Relaxed structures: Sc3InO

In Sc3InO, every Sc atom was replaced by Y or Er. Each began in the structure of Sc3InO, and the atoms and the lattice relaxed within its symmetry.

Sc3InO (Pm-3m), relaxed in PBEsol (our DFT code):
{"group": "Pm-3m", "cell": {"a": 4.393}, "sites": [["In", "1a", 0, 0, 0], ["O", "1b", 0.5, 0.5, 0.5], ["Sc", "3c", 0, 0.5, 0.5]]}

Sc3InO (Pm-3m), relaxed in mBEEF (VASP):
{"group": "Pm-3m", "cell": {"a": 4.461}, "sites": [["In", "1a", 0, 0, 0], ["O", "1b", 0.5, 0.5, 0.5], ["Sc", "3c", 0, 0.5, 0.5]]}

Y3InO (Pm-3m), relaxed in mBEEF (VASP):
{"group": "Pm-3m", "cell": {"a": 4.778}, "sites": [["In", "1a", 0, 0, 0], ["O", "1b", 0.5, 0.5, 0.5], ["Y", "3c", 0, 0.5, 0.5]]}

Er3InO (Pm-3m), spin-polarized, relaxed in r2SCAN (VASP):
{"group": "Pm-3m", "cell": {"a": 4.752}, "sites": [["Er", "3c", 0, 0.5, 0.5], ["In", "1a", 0, 0, 0], ["O", "1b", 0.5, 0.5, 0.5]]}

Er3InO (Pm-3m), spin-polarized, relaxed in mBEEF (VASP):
{"group": "Pm-3m", "cell": {"a": 4.787}, "sites": [["Er", "3c", 0, 0.5, 0.5], ["In", "1a", 0, 0, 0], ["O", "1b", 0.5, 0.5, 0.5]]}

Er3InO (Pm-3m), held on the lattice of Sc3InO, spin-polarized, relaxed in PBEsol (our DFT code):
{"group": "Pm-3m", "cell": {"a": 4.393}, "sites": [["Er", "3c", 0, 0.5, 0.5], ["In", "1a", 0, 0, 0], ["O", "1b", 0.5, 0.5, 0.5]]}

Er3InO (Pm-3m), held on the lattice of Sc3InO, spin-polarized, relaxed in r2SCAN (VASP):
{"group": "Pm-3m", "cell": {"a": 4.443}, "sites": [["Er", "3c", 0, 0.5, 0.5], ["In", "1a", 0, 0, 0], ["O", "1b", 0.5, 0.5, 0.5]]}

Er3InO (Pm-3m), held on the lattice of Sc3InO, spin-polarized, relaxed in mBEEF (VASP):
{"group": "Pm-3m", "cell": {"a": 4.461}, "sites": [["Er", "3c", 0, 0.5, 0.5], ["In", "1a", 0, 0, 0], ["O", "1b", 0.5, 0.5, 0.5]]}
